Relaxed structures from a DFT study of the reaction H2Se(g) → SeH* + H* (dissociative adsorption) at neighbouring atoms of two dimers in one row (bare Si and bare Si) on clean Si(001)-2×1

They can include metastable forms and reference structures, such as a clean host or a free molecule. Learned potentials proposed many of the starting structures, and made any amorphous part.

A slab (H34SeSi112), relaxed in r2SCAN+rVV10 with the first 64 atoms held:
147
Lattice="15.3748 0 0 0 15.3748 0 0 0 25" pbc="T T F"
H 1.922 0.789 6
H 5.766 0.789 6
H 9.609 0.789 6
H 13.453 0.789 6
H 1.922 3.055 6
H 5.766 3.055 6
H 9.609 3.055 6
H 13.453 3.055 6
H 1.922 4.633 6
H 5.766 4.633 6
H 9.609 4.633 6
H 13.453 4.633 6
H 1.922 6.899 6
H 5.766 6.899 6
H 9.609 6.899 6
H 13.453 6.899 6
H 1.922 8.476 6
H 5.766 8.476 6
H 9.609 8.476 6
H 13.453 8.476 6
H 1.922 10.742 6
H 5.766 10.742 6
H 9.609 10.742 6
H 13.453 10.742 6
H 1.922 12.32 6
H 5.766 12.32 6
H 9.609 12.32 6
H 13.453 12.32 6
H 1.922 14.586 6
H 5.766 14.586 6
H 9.609 14.586 6
H 13.453 14.586 6
Si 1.922 1.922 6.968
Si 5.766 1.922 6.968
Si 9.609 1.922 6.968
Si 13.453 1.922 6.968
Si 1.922 5.766 6.968
Si 5.766 5.766 6.968
Si 9.609 5.766 6.968
Si 13.453 5.766 6.968
Si 1.922 9.609 6.968
Si 5.766 9.609 6.968
Si 9.609 9.609 6.968
Si 13.453 9.609 6.968
Si 1.922 13.453 6.968
Si 5.766 13.453 6.968
Si 9.609 13.453 6.968
Si 13.453 13.453 6.968
Si 0 1.922 8.327
Si 3.844 1.922 8.327
Si 7.687 1.922 8.327
Si 11.531 1.922 8.327
Si 0 5.766 8.327
Si 3.844 5.766 8.327
Si 7.687 5.766 8.327
Si 11.531 5.766 8.327
Si 0 9.609 8.327
Si 3.844 9.609 8.327
Si 7.687 9.609 8.327
Si 11.531 9.609 8.327
Si 0 13.453 8.327
Si 3.844 13.453 8.327
Si 7.687 13.453 8.327
Si 11.531 13.453 8.327
Si 7.63 0.002 9.681
Si 11.549 0.006 9.678
Si 3.902 3.843 9.684
Si 7.671 3.843 9.691
Si 11.594 3.844 9.685
Si 15.359 3.846 9.691
Si 3.874 7.69 9.683
Si 7.64 7.685 9.679
Si 11.553 7.682 9.676
Si 15.326 7.687 9.682
Si 3.898 11.533 9.681
Si 7.656 11.532 9.678
Si 11.572 11.532 9.682
Si 15.348 11.532 9.681
Si 3.859 15.368 9.7
Si 15.324 15.373 9.687
Si 9.589 0.012 10.94
Si 9.644 3.841 10.948
Si 1.908 7.684 10.944
Si 9.597 7.678 10.941
Si 1.937 11.548 10.937
Si 9.615 11.533 10.944
Si 1.95 3.834 10.951
Si 1.889 15.366 10.976
Si 5.751 0.005 11.143
Si 13.426 0.022 11.126
Si 5.788 3.836 11.142
Si 13.478 3.843 11.148
Si 5.757 7.681 11.133
Si 13.43 7.67 11.125
Si 5.782 11.538 11.139
Si 13.462 11.538 11.128
Si 1.921 9.625 12.246
Si 1.94 1.922 12.285
Si 9.603 1.924 12.284
Si 1.927 5.767 12.275
Si 9.609 5.762 12.276
Si 9.553 9.604 12.258
Si 1.928 13.426 12.311
Si 9.545 13.463 12.258
Si 5.764 5.761 12.543
Si 5.812 9.603 12.528
Si 13.454 9.6 12.506
Si 5.79 13.46 12.549
Si 13.453 13.472 12.517
Si 5.74 1.922 12.56
Si 13.458 1.925 12.565
Si 13.453 5.766 12.56
Si 3.774 9.636 13.738
Si 0.117 1.819 13.81
Si 7.769 1.82 13.805
Si 3.711 1.961 13.81
Si 11.424 2.04 13.824
Si 3.75 5.634 13.815
Si 11.424 5.646 13.821
Si 0.114 5.864 13.805
Si 7.785 5.862 13.8
Si 0.095 9.499 13.765
Si 7.814 9.592 13.824
Si 11.433 9.595 13.761
Si 3.761 13.49 13.778
Si 7.804 13.47 13.822
Si 11.425 13.477 13.759
Si 0.061 13.613 13.828
Si 10.443 0.062 14.548
Si 1.016 3.835 14.535
Si 8.666 3.837 14.54
Si 10.448 7.631 14.535
Si 2.844 7.65 14.53
Si 10.378 11.535 14.513
Si 0.795 11.563 14.55
Si 3.087 0.016 15.003
Si 3.142 11.548 14.956
Si 3.232 3.809 15.241
Si 0.622 7.697 15.243
Si 8.245 7.705 15.231
Si 8.191 11.532 15.165
Si 8.233 15.353 15.235
Si 0.659 0.027 15.274
Si 10.891 3.844 15.275
H 3.487 11.493 16.402
H 5.337 15.251 16.679
Se 3.939 15.323 17.14

A slab (H34SeSi112), relaxed in r2SCAN+rVV10 with the first 64 atoms held:
147
Lattice="15.3748 0 0 0 15.3748 0 0 0 25" pbc="T T F"
H 1.922 0.789 6
H 5.766 0.789 6
H 9.609 0.789 6
H 13.453 0.789 6
H 1.922 3.055 6
H 5.766 3.055 6
H 9.609 3.055 6
H 13.453 3.055 6
H 1.922 4.633 6
H 5.766 4.633 6
H 9.609 4.633 6
H 13.453 4.633 6
H 1.922 6.899 6
H 5.766 6.899 6
H 9.609 6.899 6
H 13.453 6.899 6
H 1.922 8.476 6
H 5.766 8.476 6
H 9.609 8.476 6
H 13.453 8.476 6
H 1.922 10.742 6
H 5.766 10.742 6
H 9.609 10.742 6
H 13.453 10.742 6
H 1.922 12.32 6
H 5.766 12.32 6
H 9.609 12.32 6
H 13.453 12.32 6
H 1.922 14.586 6
H 5.766 14.586 6
H 9.609 14.586 6
H 13.453 14.586 6
Si 1.922 1.922 6.968
Si 5.766 1.922 6.968
Si 9.609 1.922 6.968
Si 13.453 1.922 6.968
Si 1.922 5.766 6.968
Si 5.766 5.766 6.968
Si 9.609 5.766 6.968
Si 13.453 5.766 6.968
Si 1.922 9.609 6.968
Si 5.766 9.609 6.968
Si 9.609 9.609 6.968
Si 13.453 9.609 6.968
Si 1.922 13.453 6.968
Si 5.766 13.453 6.968
Si 9.609 13.453 6.968
Si 13.453 13.453 6.968
Si 0 1.922 8.327
Si 3.844 1.922 8.327
Si 7.687 1.922 8.327
Si 11.531 1.922 8.327
Si 0 5.766 8.327
Si 3.844 5.766 8.327
Si 7.687 5.766 8.327
Si 11.531 5.766 8.327
Si 0 9.609 8.327
Si 3.844 9.609 8.327
Si 7.687 9.609 8.327
Si 11.531 9.609 8.327
Si 0 13.453 8.327
Si 3.844 13.453 8.327
Si 7.687 13.453 8.327
Si 11.531 13.453 8.327
Si 7.639 0.002 9.679
Si 11.553 0.005 9.676
Si 15.325 0 9.682
Si 3.902 3.844 9.684
Si 7.671 3.844 9.691
Si 11.594 3.844 9.684
Si 15.359 3.841 9.691
Si 3.859 7.694 9.699
Si 7.631 7.685 9.681
Si 11.549 7.682 9.678
Si 15.325 7.689 9.687
Si 3.899 11.529 9.681
Si 7.656 11.531 9.678
Si 11.572 11.53 9.682
Si 15.349 11.53 9.681
Si 3.874 15.372 9.684
Si 1.907 0.002 10.945
Si 9.596 0.01 10.941
Si 9.644 3.846 10.948
Si 9.59 7.675 10.94
Si 1.937 11.513 10.936
Si 9.615 11.529 10.944
Si 1.951 3.854 10.952
Si 1.889 7.695 10.975
Si 5.756 0.006 11.134
Si 13.429 0.018 11.124
Si 13.477 3.845 11.148
Si 5.788 3.852 11.143
Si 5.751 7.683 11.143
Si 13.426 7.666 11.126
Si 5.781 11.524 11.139
Si 13.461 11.525 11.127
Si 1.921 13.435 12.247
Si 1.927 1.92 12.275
Si 9.61 1.925 12.277
Si 1.939 5.765 12.286
Si 9.603 5.763 12.284
Si 1.929 9.635 12.31
Si 9.545 9.599 12.258
Si 9.552 13.459 12.258
Si 5.765 1.926 12.544
Si 5.79 9.602 12.549
Si 13.454 9.591 12.516
Si 5.811 13.459 12.529
Si 13.453 13.462 12.506
Si 13.453 1.922 12.561
Si 5.741 5.765 12.56
Si 13.457 5.763 12.563
Si 3.774 13.428 13.74
Si 0.113 1.825 13.804
Si 7.786 1.824 13.801
Si 11.424 2.041 13.822
Si 3.749 2.055 13.816
Si 11.425 5.647 13.823
Si 3.711 5.729 13.81
Si 0.114 5.868 13.81
Si 7.77 5.866 13.805
Si 0.063 9.45 13.826
Si 3.76 9.574 13.777
Si 7.805 9.591 13.822
Si 11.425 9.587 13.758
Si 7.813 13.47 13.825
Si 11.431 13.468 13.761
Si 0.092 13.563 13.766
Si 2.841 0.039 14.53
Si 10.447 0.057 14.536
Si 8.668 3.849 14.541
Si 1.015 3.853 14.535
Si 10.445 7.627 14.547
Si 0.796 11.5 14.55
Si 10.378 11.528 14.513
Si 3.085 7.674 15.003
Si 3.142 11.514 14.956
Si 3.231 3.881 15.24
Si 8.236 7.708 15.234
Si 8.191 11.529 15.165
Si 0.618 15.366 15.243
Si 8.244 15.356 15.233
Si 10.892 3.844 15.276
Si 0.657 7.662 15.273
H 3.487 11.565 16.403
H 5.33 7.796 16.686
Se 3.929 7.738 17.143

A slab (H36SeSi112), relaxed in r2SCAN+rVV10 with the first 64 atoms held:
149
Lattice="15.3748 0 0 0 15.3748 0 0 0 25" pbc="T T F"
H 1.922 0.789 6
H 5.766 0.789 6
H 9.609 0.789 6
H 13.453 0.789 6
H 1.922 3.055 6
H 5.766 3.055 6
H 9.609 3.055 6
H 13.453 3.055 6
H 1.922 4.633 6
H 5.766 4.633 6
H 9.609 4.633 6
H 13.453 4.633 6
H 1.922 6.899 6
H 5.766 6.899 6
H 9.609 6.899 6
H 13.453 6.899 6
H 1.922 8.476 6
H 5.766 8.476 6
H 9.609 8.476 6
H 13.453 8.476 6
H 1.922 10.742 6
H 5.766 10.742 6
H 9.609 10.742 6
H 13.453 10.742 6
H 1.922 12.32 6
H 5.766 12.32 6
H 9.609 12.32 6
H 13.453 12.32 6
H 1.922 14.586 6
H 5.766 14.586 6
H 9.609 14.586 6
H 13.453 14.586 6
Si 1.922 1.922 6.968
Si 5.766 1.922 6.968
Si 9.609 1.922 6.968
Si 13.453 1.922 6.968
Si 1.922 5.766 6.968
Si 5.766 5.766 6.968
Si 9.609 5.766 6.968
Si 13.453 5.766 6.968
Si 1.922 9.609 6.968
Si 5.766 9.609 6.968
Si 9.609 9.609 6.968
Si 13.453 9.609 6.968
Si 1.922 13.453 6.968
Si 5.766 13.453 6.968
Si 9.609 13.453 6.968
Si 13.453 13.453 6.968
Si 0 1.922 8.327
Si 3.844 1.922 8.327
Si 7.687 1.922 8.327
Si 11.531 1.922 8.327
Si 0 5.766 8.327
Si 3.844 5.766 8.327
Si 7.687 5.766 8.327
Si 11.531 5.766 8.327
Si 0 9.609 8.327
Si 3.844 9.609 8.327
Si 7.687 9.609 8.327
Si 11.531 9.609 8.327
Si 0 13.453 8.327
Si 3.844 13.453 8.327
Si 7.687 13.453 8.327
Si 11.531 13.453 8.327
Si 3.865 0 9.686
Si 7.631 -0.001 9.688
Si 11.546 0.001 9.686
Si 15.315 0.002 9.679
Si 3.903 3.841 9.68
Si 7.673 3.842 9.687
Si 11.588 3.844 9.688
Si 15.353 3.844 9.688
Si 3.861 7.687 9.685
Si 7.635 7.689 9.684
Si 11.557 7.688 9.68
Si 15.315 7.687 9.68
Si 3.903 11.532 9.678
Si 7.663 11.531 9.681
Si 11.583 11.529 9.684
Si 15.354 11.531 9.685
Si 1.893 0 10.939
Si 1.95 3.843 10.941
Si 1.892 7.687 10.942
Si 9.595 7.697 10.94
Si 1.95 11.533 10.938
Si 9.624 11.522 10.942
Si 9.635 3.848 10.958
Si 9.585 15.37 10.956
Si 13.429 0.007 11.135
Si 5.79 3.835 11.133
Si 13.475 3.847 11.149
Si 5.743 7.687 11.134
Si 13.433 7.683 11.138
Si 5.785 11.537 11.134
Si 13.473 11.529 11.139
Si 5.742 15.373 11.145
Si 1.922 1.921 12.267
Si 9.61 1.921 12.288
Si 1.918 5.764 12.269
Si 9.64 5.78 12.262
Si 1.922 9.612 12.265
Si 9.611 9.609 12.265
Si 9.579 13.439 12.263
Si 1.923 13.453 12.267
Si 5.753 5.758 12.53
Si 5.759 9.611 12.533
Si 13.456 9.607 12.544
Si 13.465 13.459 12.535
Si 5.767 1.921 12.555
Si 13.452 1.921 12.557
Si 13.442 5.768 12.56
Si 5.773 13.453 12.553
Si 0.108 1.811 13.804
Si 7.79 1.805 13.826
Si 3.736 2.026 13.803
Si 11.43 2.034 13.827
Si 3.736 5.654 13.801
Si 11.405 5.72 13.805
Si 7.792 5.802 13.754
Si 0.1 5.87 13.803
Si 0.108 9.502 13.801
Si 7.796 9.604 13.757
Si 11.416 9.609 13.772
Si 3.74 9.719 13.796
Si 3.741 13.346 13.799
Si 11.425 13.423 13.761
Si 7.808 13.51 13.798
Si 0.11 13.562 13.804
Si 0.987 3.842 14.539
Si 8.721 3.813 14.544
Si 2.858 7.688 14.532
Si 0.991 11.53 14.541
Si 2.85 15.371 14.536
Si 10.49 0.032 14.551
Si 8.428 7.699 15
Si 10.834 7.679 14.993
Si 8.369 11.541 14.975
Si 10.776 11.523 14.998
Si 10.934 3.875 15.24
Si 0.626 -0.001 15.27
Si 3.212 3.841 15.259
Si 0.636 7.686 15.256
Si 3.222 11.532 15.261
Si 8.277 15.343 15.25
H 7.862 7.675 16.379
H 11.355 7.7 16.39
H 11.309 11.544 16.391
H 6.249 11.491 16.787
Se 7.673 11.49 17.165

A slab (H34SeSi112), relaxed in r2SCAN+rVV10 with the first 64 atoms held:
147
Lattice="15.3748 0 0 0 15.3748 0 0 0 25" pbc="T T F"
H 1.922 0.789 6
H 5.766 0.789 6
H 9.609 0.789 6
H 13.453 0.789 6
H 1.922 3.055 6
H 5.766 3.055 6
H 9.609 3.055 6
H 13.453 3.055 6
H 1.922 4.633 6
H 5.766 4.633 6
H 9.609 4.633 6
H 13.453 4.633 6
H 1.922 6.899 6
H 5.766 6.899 6
H 9.609 6.899 6
H 13.453 6.899 6
H 1.922 8.476 6
H 5.766 8.476 6
H 9.609 8.476 6
H 13.453 8.476 6
H 1.922 10.742 6
H 5.766 10.742 6
H 9.609 10.742 6
H 13.453 10.742 6
H 1.922 12.32 6
H 5.766 12.32 6
H 9.609 12.32 6
H 13.453 12.32 6
H 1.922 14.586 6
H 5.766 14.586 6
H 9.609 14.586 6
H 13.453 14.586 6
Si 1.922 1.922 6.968
Si 5.766 1.922 6.968
Si 9.609 1.922 6.968
Si 13.453 1.922 6.968
Si 1.922 5.766 6.968
Si 5.766 5.766 6.968
Si 9.609 5.766 6.968
Si 13.453 5.766 6.968
Si 1.922 9.609 6.968
Si 5.766 9.609 6.968
Si 9.609 9.609 6.968
Si 13.453 9.609 6.968
Si 1.922 13.453 6.968
Si 5.766 13.453 6.968
Si 9.609 13.453 6.968
Si 13.453 13.453 6.968
Si 0 1.922 8.327
Si 3.844 1.922 8.327
Si 7.687 1.922 8.327
Si 11.531 1.922 8.327
Si 0 5.766 8.327
Si 3.844 5.766 8.327
Si 7.687 5.766 8.327
Si 11.531 5.766 8.327
Si 0 9.609 8.327
Si 3.844 9.609 8.327
Si 7.687 9.609 8.327
Si 11.531 9.609 8.327
Si 0 13.453 8.327
Si 3.844 13.453 8.327
Si 7.687 13.453 8.327
Si 11.531 13.453 8.327
Si 3.863 0 9.686
Si 7.629 -0.001 9.685
Si 11.545 0.001 9.686
Si 15.315 0.001 9.679
Si 3.902 3.841 9.678
Si 7.67 3.843 9.684
Si 11.585 3.845 9.688
Si 15.353 3.843 9.687
Si 3.864 7.687 9.683
Si 7.641 7.69 9.688
Si 11.556 7.688 9.682
Si 15.317 7.686 9.679
Si 3.904 11.533 9.677
Si 7.667 11.531 9.684
Si 11.581 11.529 9.687
Si 15.356 11.531 9.684
Si 1.892 0 10.939
Si 1.95 3.843 10.939
Si 1.895 7.687 10.94
Si 1.951 11.533 10.938
Si 9.63 3.85 10.956
Si 9.601 7.701 10.953
Si 9.627 11.526 10.954
Si 9.582 15.373 10.951
Si 13.429 0.007 11.132
Si 5.787 3.833 11.13
Si 13.475 3.844 11.146
Si 5.744 7.687 11.133
Si 13.435 7.681 11.137
Si 5.785 11.537 11.133
Si 13.475 11.53 11.137
Si 5.74 15.373 11.143
Si 1.922 1.922 12.266
Si 9.603 1.923 12.28
Si 1.922 5.765 12.266
Si 9.637 5.781 12.268
Si 1.925 9.611 12.264
Si 9.608 9.614 12.289
Si 9.574 13.447 12.269
Si 1.925 13.453 12.266
Si 5.751 5.754 12.526
Si 5.756 9.611 12.532
Si 13.471 9.606 12.539
Si 13.472 13.459 12.532
Si 5.766 1.92 12.553
Si 13.451 1.919 12.554
Si 13.449 5.764 12.555
Si 5.772 13.454 12.551
Si 0.107 1.812 13.803
Si 7.786 1.799 13.822
Si 3.736 2.027 13.802
Si 11.423 2.024 13.813
Si 3.738 5.653 13.8
Si 11.417 5.696 13.8
Si 7.785 5.797 13.753
Si 0.106 5.87 13.8
Si 0.115 9.499 13.802
Si 7.782 9.604 13.767
Si 11.446 9.606 13.782
Si 3.74 9.718 13.796
Si 3.742 13.347 13.798
Si 11.437 13.424 13.762
Si 7.801 13.516 13.799
Si 0.113 13.561 13.805
Si 10.485 0.023 14.545
Si 0.993 3.842 14.535
Si 8.712 3.807 14.538
Si 2.861 7.686 14.531
Si 0.994 11.529 14.541
Si 2.854 15.372 14.538
Si 10.812 7.665 14.918
Si 10.757 11.526 14.945
Si 8.421 7.695 14.997
Si 8.355 11.545 14.973
Si 10.925 3.856 15.235
Si 0.63 0 15.265
Si 3.217 3.841 15.263
Si 0.638 7.683 15.259
Si 3.224 11.532 15.259
Si 8.273 15.344 15.257
H 7.876 7.664 16.383
H 6.245 11.526 16.789
Se 7.67 11.508 17.165
